Relaxed structures from a DFT study of the bcc Mo(110) / about 7 Å of melt-quenched MoO2 / bcc W(110) junction

They can include metastable forms and reference structures, such as a clean host or a free molecule. Learned potentials proposed many of the starting structures, and made any amorphous part.

The stack (Mo76O32W60, net moment 1.9 μB), relaxed in r2SCAN under constraints:
168
Lattice="8.9375 0 0 -4.4688 9.4797 0 0 0 40" pbc="T T F"
Mo 2.234 0 6.5
Mo 6.703 0 6.5
Mo 0 1.58 6.5
Mo 4.469 1.58 6.5
Mo 2.234 3.16 6.5
Mo 6.703 3.16 6.5
Mo 0 4.74 6.5
Mo 4.469 4.74 6.5
Mo -2.234 6.32 6.5
Mo 2.234 6.32 6.5
Mo 0 7.9 6.5
Mo 4.469 7.9 6.5
Mo 0 0 8.722
Mo 4.469 0 8.722
Mo 2.234 1.58 8.722
Mo 6.703 1.58 8.722
Mo 0 3.16 8.722
Mo 4.469 3.16 8.722
Mo -2.234 4.74 8.722
Mo 2.234 4.74 8.722
Mo 0 6.32 8.722
Mo 4.469 6.32 8.722
Mo -2.234 7.9 8.722
Mo 2.234 7.9 8.722
Mo 2.237 0.001 10.945
Mo -0.006 1.579 10.938
Mo 4.473 1.562 10.949
Mo 6.702 3.16 10.949
Mo 0.008 4.739 10.943
Mo 4.463 4.728 10.925
Mo -2.234 6.324 10.937
Mo 2.228 6.321 10.947
Mo -0.008 7.894 10.934
Mo 4.479 7.897 10.935
Mo 6.695 0.001 10.954
Mo 2.238 3.156 10.955
Mo -2.236 4.758 13.138
Mo 4.447 6.328 13.136
Mo 2.184 7.891 13.147
Mo 4.443 0.014 13.224
Mo 8.92 0.004 13.155
Mo 2.212 1.575 13.174
Mo 6.662 1.576 13.202
Mo -0.027 3.16 13.182
Mo 4.446 3.173 13.192
Mo 2.188 4.75 13.194
Mo -0.029 6.335 13.214
Mo -2.218 7.919 13.177
Mo 4.408 7.831 15.161
Mo 2.091 3.118 15.342
Mo 6.662 3.327 15.347
Mo 4.42 4.71 15.265
Mo -0.027 1.477 15.382
Mo -0.142 4.878 15.4
Mo 2.165 9.407 15.38
Mo 4.307 1.476 15.466
Mo 2.204 6.333 15.481
Mo -2.362 6.376 15.467
Mo -0.044 7.902 15.54
Mo -2.365 9.413 15.479
O 7.223 1.605 16.484
O 5.063 3.174 16.542
O 0.462 3.205 16.571
O 2.877 4.687 16.589
O -1.725 7.911 16.677
O -1.686 4.853 16.828
O 3.129 7.926 16.783
O 5.217 0.032 16.896
O 0.617 6.287 16.862
O 2.886 2.085 17.012
O 0.823 0.531 17.225
Mo 3.846 3.607 18.206
O 4.772 5.434 18.244
Mo 6.457 0.806 18.389
Mo 3.844 8.951 18.412
Mo -0.048 3.082 18.52
Mo 1.967 1.539 18.73
O 6.969 2.669 18.75
Mo -0.093 5.538 18.655
O -1.838 6.381 18.93
O 4.152 1.883 19.08
Mo 6.313 4.535 19.144
O 1.507 5.979 19.673
O 0.72 0.327 19.764
Mo 3.539 5.741 19.782
O 3.364 7.844 19.848
O 5.924 0.261 20.078
Mo 1.825 3.92 20.136
O -0.271 2.641 20.587
O 2.341 2.031 20.716
Mo 4.198 3.139 20.675
O 6.063 3.775 20.935
Mo -1.78 6.464 20.944
O 5.129 6.395 21
O -0.224 7.681 20.981
Mo 0.634 1.25 21.645
Mo -0.98 4.272 21.632
Mo 1.355 8.9 21.75
Mo 0.962 6.373 21.874
O 1.11 4.38 21.995
Mo 3.702 7.381 21.997
O 3.417 9.387 22.094
O 4.335 0.433 22.557
O -2.651 9.462 22.682
O 3.992 3.895 22.797
O -2.013 7.169 22.872
O 6.185 2.395 23.019
O 1.68 2.39 23.066
W 0.949 4.106 24.024
W -1.197 8.835 23.984
W 5.58 4.052 24.127
W -1.195 5.712 24.068
W 3.327 5.65 24.057
W 5.488 0.9 24.204
W 1.128 7.261 24.217
W 3.248 8.874 24.155
W 1.002 0.882 24.292
W -1.168 2.505 24.26
W 3.26 2.566 24.27
W 5.415 7.153 24.261
W 3.298 0.881 26.376
W 7.747 0.907 26.438
W 5.535 2.507 26.424
W -1.154 4.073 26.389
W 3.283 4.063 26.363
W 1.053 5.628 26.378
W 5.53 5.639 26.395
W -1.16 7.225 26.385
W 3.274 7.206 26.433
W -3.419 8.769 26.425
W 1.057 8.808 26.435
W 1.063 2.495 26.457
W 1.068 4.073 28.646
W 5.529 4.068 28.646
W -1.164 5.649 28.65
W -1.172 8.8 28.647
W 1.069 0.898 28.656
W 5.527 0.902 28.658
W -1.171 2.49 28.66
W 3.304 2.486 28.651
W 3.298 5.646 28.655
W -3.398 7.216 28.652
W 1.063 7.222 28.658
W 3.301 8.805 28.661
W 3.3 0.901 30.903
W 7.769 0.901 30.903
W 1.066 2.481 30.903
W 5.535 2.481 30.903
W -1.168 4.06 30.903
W 3.3 4.06 30.903
W 1.066 5.64 30.903
W 5.535 5.64 30.903
W -1.168 7.22 30.903
W 3.3 7.22 30.903
W -3.403 8.8 30.903
W 1.066 8.8 30.903
W 1.066 0.901 33.149
W 5.535 0.901 33.149
W -1.168 2.481 33.149
W 3.3 2.481 33.149
W 1.066 4.06 33.149
W 5.535 4.06 33.149
W -1.168 5.64 33.149
W 3.3 5.64 33.149
W -3.403 7.22 33.149
W 1.066 7.22 33.149
W -1.168 8.8 33.149
W 3.3 8.8 33.149

One of the parted halves (Mo65O9), relaxed in r2SCAN with the first 24 atoms held:
74
Lattice="8.9375 0 0 -4.4688 9.4797 0 0 0 40" pbc="T T F"
Mo 2.234 0 6.5
Mo 6.703 0 6.5
Mo 0 1.58 6.5
Mo 4.469 1.58 6.5
Mo 2.234 3.16 6.5
Mo 6.703 3.16 6.5
Mo 0 4.74 6.5
Mo 4.469 4.74 6.5
Mo -2.234 6.32 6.5
Mo 2.234 6.32 6.5
Mo 0 7.9 6.5
Mo 4.469 7.9 6.5
Mo 0 0 8.722
Mo 4.469 0 8.722
Mo 2.234 1.58 8.722
Mo 6.703 1.58 8.722
Mo 0 3.16 8.722
Mo 4.469 3.16 8.722
Mo -2.234 4.74 8.722
Mo 2.234 4.74 8.722
Mo 0 6.32 8.722
Mo 4.469 6.32 8.722
Mo -2.234 7.9 8.722
Mo 2.234 7.9 8.722
Mo 2.228 0.008 10.944
Mo 2.241 3.148 10.945
Mo 6.705 3.156 10.929
Mo 0.024 4.738 10.939
Mo 4.455 4.731 10.945
Mo -2.225 6.321 10.949
Mo 2.226 6.32 10.949
Mo 4.468 7.905 10.931
Mo 2.231 9.473 10.948
Mo -0.009 1.584 10.953
Mo 4.476 1.579 10.965
Mo -0.01 7.912 10.953
Mo -2.217 4.727 13.094
Mo 4.421 0.004 13.19
Mo 2.244 1.607 13.198
Mo 6.67 1.563 13.187
Mo 0.006 3.178 13.159
Mo 4.449 3.162 13.18
Mo 2.227 4.751 13.214
Mo 0.015 6.338 13.2
Mo 4.469 6.3 13.163
Mo -2.271 7.909 13.173
Mo 2.223 7.923 13.174
Mo 4.449 9.47 13.162
Mo -2.229 6.284 15.23
Mo -0.031 1.585 15.31
Mo 6.734 3.17 15.281
Mo 4.528 4.796 15.34
Mo 2.204 6.326 15.329
Mo -0.096 4.747 15.427
Mo -0.034 7.832 15.406
Mo 4.395 7.918 15.405
Mo 2.192 9.455 15.413
Mo 4.452 1.607 15.47
Mo -2.309 9.464 15.47
Mo 2.177 3.149 15.556
O 2.903 4.879 16.496
O 0.606 6.276 16.552
O 5.193 6.345 16.602
O 3.52 2.478 17.003
O 5.279 0.651 17.241
Mo 6.907 1.811 17.442
Mo 4.29 9.452 17.503
Mo -2.484 7.732 17.613
Mo 3.273 0.582 17.73
Mo 0.714 2.266 17.807
O -0.891 3.023 18.43
O -0.997 8.278 18.541
O 4.878 8.064 18.653
O 2.056 1.485 18.893

One of the parted halves (Mo11O23W60), relaxed in r2SCAN with the first 24 atoms held:
94
Lattice="8.9375 0 0 -4.4688 9.4797 0 0 0 40" pbc="T T F"
W 1.163 1.066 31.094
W 5.632 1.066 31.094
W -1.071 2.646 31.094
W 3.397 2.646 31.094
W 1.163 4.226 31.094
W 5.632 4.226 31.094
W -1.071 5.806 31.094
W 3.397 5.806 31.094
W -3.306 7.386 31.094
W 1.163 7.386 31.094
W -1.071 8.966 31.094
W 3.397 8.966 31.094
W 3.397 1.066 33.34
W 7.866 1.066 33.34
W 1.163 2.646 33.34
W 5.632 2.646 33.34
W -1.071 4.226 33.34
W 3.397 4.226 33.34
W 1.163 5.806 33.34
W 5.632 5.806 33.34
W -1.071 7.386 33.34
W 3.397 7.386 33.34
W -3.306 8.966 33.34
W 1.163 8.966 33.34
O 3.695 6.42 18.091
O 2.201 3.695 18.552
O 5.485 4.023 18.65
Mo 3.766 4.775 18.834
O -0.981 5.509 18.974
O 3.742 9.01 19.044
O -0.954 2.315 19.212
Mo -1.812 3.94 19.627
Mo 3.175 7.191 19.845
Mo -0.266 0.857 20.196
Mo 1.761 4.019 20.374
O 1.484 6.075 20.515
O 1.306 2.088 20.723
Mo -0.526 6.108 20.735
O 3.715 4.216 20.822
O -0.08 4.191 20.907
O -2.72 5.8 20.867
O -0.656 7.875 20.931
O -3.316 9.028 20.853
O 3.935 1.224 20.955
O 6.281 3.165 21.122
Mo 4.98 7.276 21.214
O 7.259 0.763 21.332
Mo 2.98 2.539 22.11
Mo 5.515 1.298 22.16
Mo -1.326 9.304 22.181
Mo 5.232 4.319 22.293
O 4.271 6.213 22.8
O 1.854 4.157 23.014
O -0.462 5.862 22.959
O -2.49 7.764 22.963
O -0.439 2.628 23.146
O 1.792 7.398 23.09
O 4.077 8.911 23.161
W -1.233 4.221 24.241
W 1.031 8.946 24.233
W 7.811 1.075 24.28
W 1.122 5.815 24.282
W 3.326 1.076 24.414
W 5.538 2.646 24.359
W 1.146 2.681 24.359
W 5.537 5.779 24.447
W -1.1 7.351 24.361
W 3.332 7.395 24.37
W -3.305 8.961 24.434
W 3.357 4.191 24.458
W 5.62 1.048 26.591
W 1.136 1.075 26.618
W -1.107 2.64 26.562
W 3.388 2.653 26.629
W 1.122 4.219 26.574
W 5.629 4.234 26.627
W -1.077 5.789 26.575
W 3.367 5.815 26.62
W -3.312 7.402 26.605
W 1.15 7.37 26.564
W -1.067 8.962 26.625
W 3.366 8.97 26.58
W 7.859 1.068 28.843
W 1.158 2.647 28.843
W -1.071 4.224 28.835
W 3.39 4.226 28.846
W 1.154 5.807 28.841
W 5.632 5.806 28.848
W -1.07 7.382 28.837
W 3.394 7.39 28.836
W -3.308 8.971 28.845
W 1.167 8.965 28.841
W 3.399 1.06 28.856
W 5.632 2.64 28.851

One of the parted halves (Mo11O23W60, net moment 0.6 μB), relaxed in r2SCAN with the first 24 atoms held:
94
Lattice="8.9375 0 0 -4.4688 9.4797 0 0 0 40" pbc="T T F"
W 1.163 1.066 31.094
W 5.632 1.066 31.094
W -1.071 2.646 31.094
W 3.397 2.646 31.094
W 1.163 4.226 31.094
W 5.632 4.226 31.094
W -1.071 5.806 31.094
W 3.397 5.806 31.094
W -3.306 7.386 31.094
W 1.163 7.386 31.094
W -1.071 8.966 31.094
W 3.397 8.966 31.094
W 3.397 1.066 33.34
W 7.866 1.066 33.34
W 1.163 2.646 33.34
W 5.632 2.646 33.34
W -1.071 4.226 33.34
W 3.397 4.226 33.34
W 1.163 5.806 33.34
W 5.632 5.806 33.34
W -1.071 7.386 33.34
W 3.397 7.386 33.34
W -3.306 8.966 33.34
W 1.163 8.966 33.34
O 3.708 6.36 18.072
O 2.125 3.716 18.564
O 5.476 3.967 18.627
Mo 3.745 4.721 18.826
O -1.015 5.427 18.96
O -0.977 2.277 19.146
O 3.712 8.971 19.061
Mo 7.119 3.841 19.574
Mo 3.199 7.166 19.82
Mo -0.254 0.809 20.261
Mo 1.738 4.047 20.391
O 1.489 6.078 20.508
Mo -0.561 6.106 20.734
O 1.308 2.111 20.755
O 3.708 4.183 20.817
O -0.152 4.176 20.902
O 6.23 5.74 20.889
O -0.668 7.868 20.933
O -3.3 8.99 20.854
O 3.906 1.2 20.978
O 6.252 3.113 21.09
Mo 4.984 7.23 21.202
O 7.245 0.76 21.35
Mo 2.953 2.527 22.116
Mo 5.498 1.297 22.157
Mo -1.35 9.279 22.199
Mo 5.236 4.294 22.272
O 4.251 6.188 22.794
O 1.843 4.16 23.008
O -0.452 5.861 22.971
O -2.509 7.718 22.988
O -0.442 2.623 23.149
O 1.788 7.4 23.094
O 4.075 8.914 23.164
W -1.234 4.215 24.244
W 1.032 8.946 24.238
W 7.809 1.071 24.284
W 1.124 5.815 24.285
W 3.323 1.07 24.416
W 5.534 2.648 24.354
W 1.146 2.679 24.357
W 5.539 5.786 24.428
W -1.094 7.348 24.373
W 3.329 7.395 24.371
W -3.309 8.956 24.436
W 3.358 4.195 24.45
W 5.619 1.049 26.592
W 1.135 1.076 26.619
W -1.109 2.641 26.563
W 3.388 2.655 26.625
W 1.123 4.219 26.575
W 5.629 4.236 26.621
W -1.077 5.788 26.576
W 3.369 5.814 26.617
W -3.312 7.399 26.606
W 1.152 7.369 26.568
W -1.067 8.963 26.627
W 3.366 8.97 26.581
W 7.859 1.068 28.844
W 1.158 2.647 28.843
W -1.072 4.223 28.835
W 3.391 4.226 28.845
W 1.155 5.806 28.84
W 5.632 5.805 28.848
W -1.07 7.381 28.838
W 3.395 7.389 28.837
W -3.308 8.971 28.845
W 1.167 8.965 28.841
W 3.399 1.061 28.857
W 5.631 2.64 28.851

One of the parted halves (Mo60O7), relaxed in r2SCAN with the first 24 atoms held:
67
Lattice="8.9375 0 0 -4.4688 9.4797 0 0 0 40" pbc="T T F"
Mo 2.234 0 6.5
Mo 6.703 0 6.5
Mo 0 1.58 6.5
Mo 4.469 1.58 6.5
Mo 2.234 3.16 6.5
Mo 6.703 3.16 6.5
Mo 0 4.74 6.5
Mo 4.469 4.74 6.5
Mo -2.234 6.32 6.5
Mo 2.234 6.32 6.5
Mo 0 7.9 6.5
Mo 4.469 7.9 6.5
Mo 0 0 8.722
Mo 4.469 0 8.722
Mo 2.234 1.58 8.722
Mo 6.703 1.58 8.722
Mo 0 3.16 8.722
Mo 4.469 3.16 8.722
Mo -2.234 4.74 8.722
Mo 2.234 4.74 8.722
Mo 0 6.32 8.722
Mo 4.469 6.32 8.722
Mo -2.234 7.9 8.722
Mo 2.234 7.9 8.722
Mo -0.002 1.586 10.943
Mo 4.464 1.577 10.945
Mo 2.243 3.155 10.927
Mo 6.696 3.164 10.923
Mo -2.23 6.32 10.936
Mo 2.23 6.323 10.937
Mo 4.465 7.895 10.947
Mo -2.236 9.474 10.934
Mo 6.702 0.008 10.956
Mo -0.006 4.738 10.962
Mo 4.47 4.738 10.951
Mo -0.004 7.903 10.961
Mo -0.026 3.17 13.118
Mo -0.003 0.027 13.157
Mo 2.218 1.598 13.174
Mo 6.663 1.561 13.193
Mo 4.455 3.146 13.171
Mo 2.23 4.736 13.173
Mo 6.67 4.724 13.228
Mo -0.039 6.306 13.205
Mo 4.471 6.319 13.163
Mo -2.269 7.908 13.219
Mo 2.228 7.899 13.214
Mo -0.047 9.475 13.191
Mo 2.112 3.091 15.229
Mo 6.682 0.045 15.297
Mo -0.061 1.576 15.34
Mo 2.206 6.279 15.287
Mo 6.734 3.23 15.376
Mo -0.012 4.732 15.381
Mo 4.341 4.668 15.423
Mo -2.347 6.379 15.446
Mo -2.283 9.443 15.364
Mo 4.417 1.574 15.474
Mo 4.343 7.783 15.477
Mo -0.009 7.921 15.469
O 0.683 6.304 16.538
O 4.01 9.464 16.505
O 5.137 0.041 16.59
O 5.03 3.143 16.562
O -1.622 4.777 16.552
O 4.88 6.253 16.619
O -1.684 7.983 16.593

One of the parted halves (Mo16O25W60), relaxed in r2SCAN with the first 24 atoms held:
101
Lattice="8.9375 0 0 -4.4688 9.4797 0 0 0 40" pbc="T T F"
W -0.033 1.375 31.149
W 4.436 1.375 31.149
W 2.201 2.955 31.149
W 6.67 2.955 31.149
W -0.033 4.535 31.149
W 4.436 4.535 31.149
W -2.267 6.115 31.149
W 2.201 6.115 31.149
W -0.033 7.695 31.149
W 4.436 7.695 31.149
W -2.267 9.275 31.149
W 2.201 9.275 31.149
W 2.201 1.375 33.395
W 6.67 1.375 33.395
W -0.033 2.955 33.395
W 4.436 2.955 33.395
W 2.201 4.535 33.395
W 6.67 4.535 33.395
W -0.033 6.115 33.395
W 4.436 6.115 33.395
W -2.267 7.695 33.395
W 2.201 7.695 33.395
W -0.033 9.275 33.395
W 4.436 9.275 33.395
O -3.314 9.272 17.936
O 3.925 0.391 17.981
O 0.724 2.321 17.994
O 2.803 8.851 18.248
Mo 2.294 1.339 18.596
O 2.811 4.902 18.737
O 6.858 1.734 18.767
O 5.45 3.978 18.801
O 0.145 7.66 18.759
Mo 1.191 9.448 18.772
Mo -0.308 0.829 18.942
Mo -1.75 8.291 18.88
O -0.186 4.574 19.088
O -2.998 6.726 19.123
Mo 4.481 5.45 19.233
Mo 1.516 3.526 19.476
Mo 7.217 3.451 19.564
Mo 0.277 6.245 20.209
O 5.205 0.43 20.548
O 8.782 0.088 20.556
O -1.811 8.82 20.709
O 1.697 7.487 20.826
O 3.87 3.321 21.032
O 6.51 4.757 21.045
O 4.066 5.996 20.995
Mo -1.733 6.78 20.982
O 1.482 4.778 21.138
Mo 1.578 0.99 21.157
Mo 7.321 3.155 21.956
Mo 1.619 8.969 22.108
Mo 4.645 1.763 22.158
Mo 2.236 3.142 22.215
O 6.831 1.28 22.306
O 0.294 2.428 22.254
Mo 4.775 4.574 22.322
Mo 2.467 6.254 22.304
O 3.378 8.244 22.819
O -0.814 7.513 22.986
O -0.674 4.609 23.126
O 5.955 6.11 23.146
O -3.008 9.296 23.078
W 2.3 1.294 24.332
W 0.064 2.928 24.296
W 0.1 6.141 24.337
W 0.043 9.196 24.268
W 6.675 1.393 24.389
W 6.702 4.55 24.447
W -2.276 7.7 24.381
W 4.45 2.94 24.469
W 2.283 4.554 24.483
W 2.24 7.679 24.501
W 4.431 9.256 24.466
W 4.447 6.073 24.565
W -0.015 1.379 26.623
W 2.205 2.927 26.649
W -0.013 4.537 26.633
W -0.03 7.689 26.629
W -2.251 9.27 26.622
W 4.442 1.358 26.651
W 6.7 2.956 26.652
W 4.452 4.53 26.695
W -2.235 6.121 26.652
W 2.199 6.108 26.712
W 4.439 7.72 26.675
W 2.182 9.289 26.664
W 2.198 1.373 28.89
W 6.671 1.376 28.894
W 4.438 2.94 28.906
W -0.031 2.955 28.898
W 2.201 4.525 28.904
W 6.675 4.531 28.904
W -0.034 6.114 28.892
W 4.441 6.112 28.913
W -2.266 7.7 28.896
W 2.202 7.697 28.906
W -0.037 9.27 28.892
W 4.434 9.281 28.892

One of the parted halves (Mo16O25W60, net moment 2.1 μB), relaxed in r2SCAN with the first 24 atoms held:
101
Lattice="8.9375 0 0 -4.4688 9.4797 0 0 0 40" pbc="T T F"
W -0.033 1.375 31.149
W 4.436 1.375 31.149
W 2.201 2.955 31.149
W 6.67 2.955 31.149
W -0.033 4.535 31.149
W 4.436 4.535 31.149
W -2.267 6.115 31.149
W 2.201 6.115 31.149
W -0.033 7.695 31.149
W 4.436 7.695 31.149
W -2.267 9.275 31.149
W 2.201 9.275 31.149
W 2.201 1.375 33.395
W 6.67 1.375 33.395
W -0.033 2.955 33.395
W 4.436 2.955 33.395
W 2.201 4.535 33.395
W 6.67 4.535 33.395
W -0.033 6.115 33.395
W 4.436 6.115 33.395
W -2.267 7.695 33.395
W 2.201 7.695 33.395
W -0.033 9.275 33.395
W 4.436 9.275 33.395
O 0.734 2.214 18.032
O -3.201 9.188 18.03
O 4.029 0.37 18.292
O 2.967 8.717 18.273
O 0.07 7.425 18.608
Mo 2.336 1.259 18.7
O 5.451 3.921 18.714
O 6.816 1.505 18.801
O 2.729 4.715 18.779
Mo -0.318 0.71 18.95
Mo -1.684 8.219 19.032
Mo 1.263 9.094 18.958
Mo 4.498 5.372 19.13
O -0.291 4.434 19.266
O -2.86 6.628 19.282
Mo 1.451 3.496 19.501
Mo 7.145 3.234 19.635
Mo 0.296 6.2 20.283
O 1.718 7.644 20.548
O 4.352 9.474 20.564
O 5.141 0.444 20.69
O -1.795 8.792 20.843
O 3.855 3.323 21.014
O 4.07 5.996 20.96
O 6.53 4.668 21.073
O 1.489 4.775 21.145
Mo -1.724 6.727 21.066
Mo 1.567 0.965 21.198
Mo 4.439 1.693 22.144
Mo 7.226 3.062 22.108
Mo 1.667 8.952 22.1
Mo 2.227 3.143 22.219
Mo 2.447 6.347 22.167
O 7.129 1.1 22.342
O 0.299 2.437 22.272
Mo 4.767 4.577 22.283
O 3.419 8.172 22.827
O -0.698 4.584 23.137
O 5.961 6.119 23.142
O -0.81 7.517 23.065
O -3.013 9.291 23.117
W 0.08 2.933 24.299
W 0.043 9.177 24.278
W 2.31 1.289 24.361
W 6.681 1.374 24.364
W 4.464 2.933 24.425
W 0.097 6.116 24.352
W -2.291 7.696 24.414
W 6.686 4.537 24.456
W 2.289 4.566 24.464
W 4.435 6.072 24.542
W 2.239 7.674 24.488
W 4.435 9.252 24.489
W -0.016 1.379 26.627
W 4.452 1.358 26.642
W 2.213 2.931 26.641
W -0.013 4.537 26.635
W -0.03 7.687 26.63
W -2.25 9.271 26.638
W 6.698 2.956 26.653
W 4.45 4.53 26.682
W -2.243 6.122 26.658
W 2.2 6.104 26.705
W 4.434 7.714 26.679
W 2.185 9.285 26.665
W 2.2 1.372 28.89
W 6.673 1.375 28.893
W 4.438 2.939 28.905
W -0.029 2.954 28.901
W 2.201 4.523 28.903
W 6.674 4.528 28.902
W -0.034 6.112 28.894
W 4.439 6.108 28.912
W -2.267 7.697 28.899
W 2.201 7.695 28.903
W -0.035 9.271 28.893
W 4.433 9.279 28.895

One of the parted halves (Mo70O21), relaxed in r2SCAN with the first 24 atoms held:
91
Lattice="8.9375 0 0 -4.4688 9.4797 0 0 0 40" pbc="T T F"
Mo 2.234 0 6.5
Mo 6.703 0 6.5
Mo 0 1.58 6.5
Mo 4.469 1.58 6.5
Mo 2.234 3.16 6.5
Mo 6.703 3.16 6.5
Mo 0 4.74 6.5
Mo 4.469 4.74 6.5
Mo -2.234 6.32 6.5
Mo 2.234 6.32 6.5
Mo 0 7.9 6.5
Mo 4.469 7.9 6.5
Mo 0 0 8.722
Mo 4.469 0 8.722
Mo 2.234 1.58 8.722
Mo 6.703 1.58 8.722
Mo 0 3.16 8.722
Mo 4.469 3.16 8.722
Mo -2.234 4.74 8.722
Mo 2.234 4.74 8.722
Mo 0 6.32 8.722
Mo 4.469 6.32 8.722
Mo -2.234 7.9 8.722
Mo 2.234 7.9 8.722
Mo -0.009 1.575 10.941
Mo 2.244 3.151 10.95
Mo 0.011 4.74 10.939
Mo 4.461 4.729 10.923
Mo -2.236 6.32 10.936
Mo 2.227 6.319 10.948
Mo -0.004 7.898 10.935
Mo 4.475 7.896 10.938
Mo -2.23 9.475 10.945
Mo 6.694 0.001 10.956
Mo 4.473 1.563 10.95
Mo 6.702 3.158 10.953
Mo -2.24 4.76 13.127
Mo 4.443 6.323 13.139
Mo 4.447 0.022 13.241
Mo 8.916 0 13.151
Mo 2.216 1.571 13.168
Mo 6.655 1.588 13.227
Mo -0.022 3.168 13.16
Mo 4.45 3.172 13.196
Mo 2.19 4.75 13.192
Mo -0.029 6.344 13.193
Mo -2.214 7.925 13.175
Mo 2.176 7.905 13.174
Mo 4.405 7.824 15.15
Mo 2.13 3.047 15.312
Mo 4.439 4.693 15.275
Mo -0.129 4.92 15.34
Mo -0.051 1.464 15.355
Mo 6.631 3.274 15.357
Mo -2.371 6.355 15.441
Mo 2.155 9.471 15.437
Mo 4.266 1.468 15.537
Mo 2.192 6.334 15.464
Mo -2.373 9.392 15.49
Mo -0.06 7.888 15.558
O 0.481 3.223 16.444
O 7.301 1.723 16.64
O 5.044 3.16 16.624
O 2.887 4.668 16.557
O -1.749 7.86 16.7
O 3.084 7.962 16.692
O -1.61 4.885 16.825
O 5.174 0.013 16.93
O 0.599 6.273 16.852
O 0.684 0.426 17.105
O 2.755 2.028 17.167
Mo -0.439 2.996 18.187
Mo 3.701 3.572 18.21
Mo 3.809 8.839 18.443
O 4.804 5.245 18.511
Mo 6.19 0.546 18.635
Mo -0.372 5.433 18.564
Mo 1.502 1.586 18.792
O 6.806 2.398 19.152
O 3.979 2.055 19.416
O 3.387 7.439 19.489
O 0.576 0.215 19.65
Mo 5.996 4.11 19.607
O -1.842 5.781 19.563
Mo 3.188 5.48 19.697
O 1.14 5.828 19.695
Mo 1.363 3.823 19.941
O 1.069 9.188 19.942
O 2.048 2.337 20.846
Mo 3.974 3.361 20.878
O 5.721 3.924 21.481

One of the parted halves (Mo6O11W60), relaxed in r2SCAN with the first 24 atoms held:
77
Lattice="8.9375 0 0 -4.4688 9.4797 0 0 0 40" pbc="T T F"
W 3.3 0.901 30.903
W 7.769 0.901 30.903
W 1.066 2.481 30.903
W 5.535 2.481 30.903
W -1.168 4.06 30.903
W 3.3 4.06 30.903
W 1.066 5.64 30.903
W 5.535 5.64 30.903
W -1.168 7.22 30.903
W 3.3 7.22 30.903
W -3.403 8.8 30.903
W 1.066 8.8 30.903
W 1.066 0.901 33.149
W 5.535 0.901 33.149
W -1.168 2.481 33.149
W 3.3 2.481 33.149
W 1.066 4.06 33.149
W 5.535 4.06 33.149
W -1.168 5.64 33.149
W 3.3 5.64 33.149
W -3.403 7.22 33.149
W 1.066 7.22 33.149
W -1.168 8.8 33.149
W 3.3 8.8 33.149
O -0.838 2.389 20.803
O 4.938 6.083 20.785
O -0.641 7.174 20.953
Mo -2.261 6.196 21.558
Mo 0.694 6.085 21.829
O 0.877 4.22 21.876
Mo 3.564 6.799 21.911
O 3.083 8.757 21.893
O 1.245 0.254 22.048
Mo -0.392 0.964 21.956
Mo -1.132 3.858 22.009
Mo 1.074 8.584 22.106
O 4.136 0.409 22.6
O 6.162 2.589 22.821
O 3.942 4.002 22.96
O -1.959 7.437 23.036
O 1.813 2.443 23.059
W 0.928 4.045 24.005
W 1.1 0.887 24.131
W 5.491 0.937 24.144
W 5.572 4.07 24.131
W 3.244 5.595 24.106
W -1.213 5.697 24.144
W 3.246 8.774 24.117
W 7.734 2.43 24.202
W 1.074 7.182 24.198
W 5.386 7.187 24.233
W -1.143 8.858 24.206
W 3.323 2.541 24.26
W 3.3 0.899 26.425
W 7.767 0.885 26.395
W 1.053 2.476 26.408
W 5.56 2.499 26.417
W 3.288 4.044 26.409
W -1.162 4.068 26.395
W 1.053 5.613 26.397
W 5.513 5.649 26.399
W -1.16 7.228 26.418
W 3.267 7.209 26.432
W -3.419 8.792 26.402
W 1.066 8.813 26.417
W 1.06 0.899 28.647
W 1.067 4.063 28.648
W -3.399 7.219 28.645
W 5.542 0.899 28.654
W -1.165 2.481 28.659
W 3.3 2.485 28.656
W 5.535 4.063 28.654
W -1.17 5.64 28.654
W 3.3 5.643 28.661
W 1.06 7.217 28.659
W -1.168 8.805 28.657
W 3.302 8.797 28.656
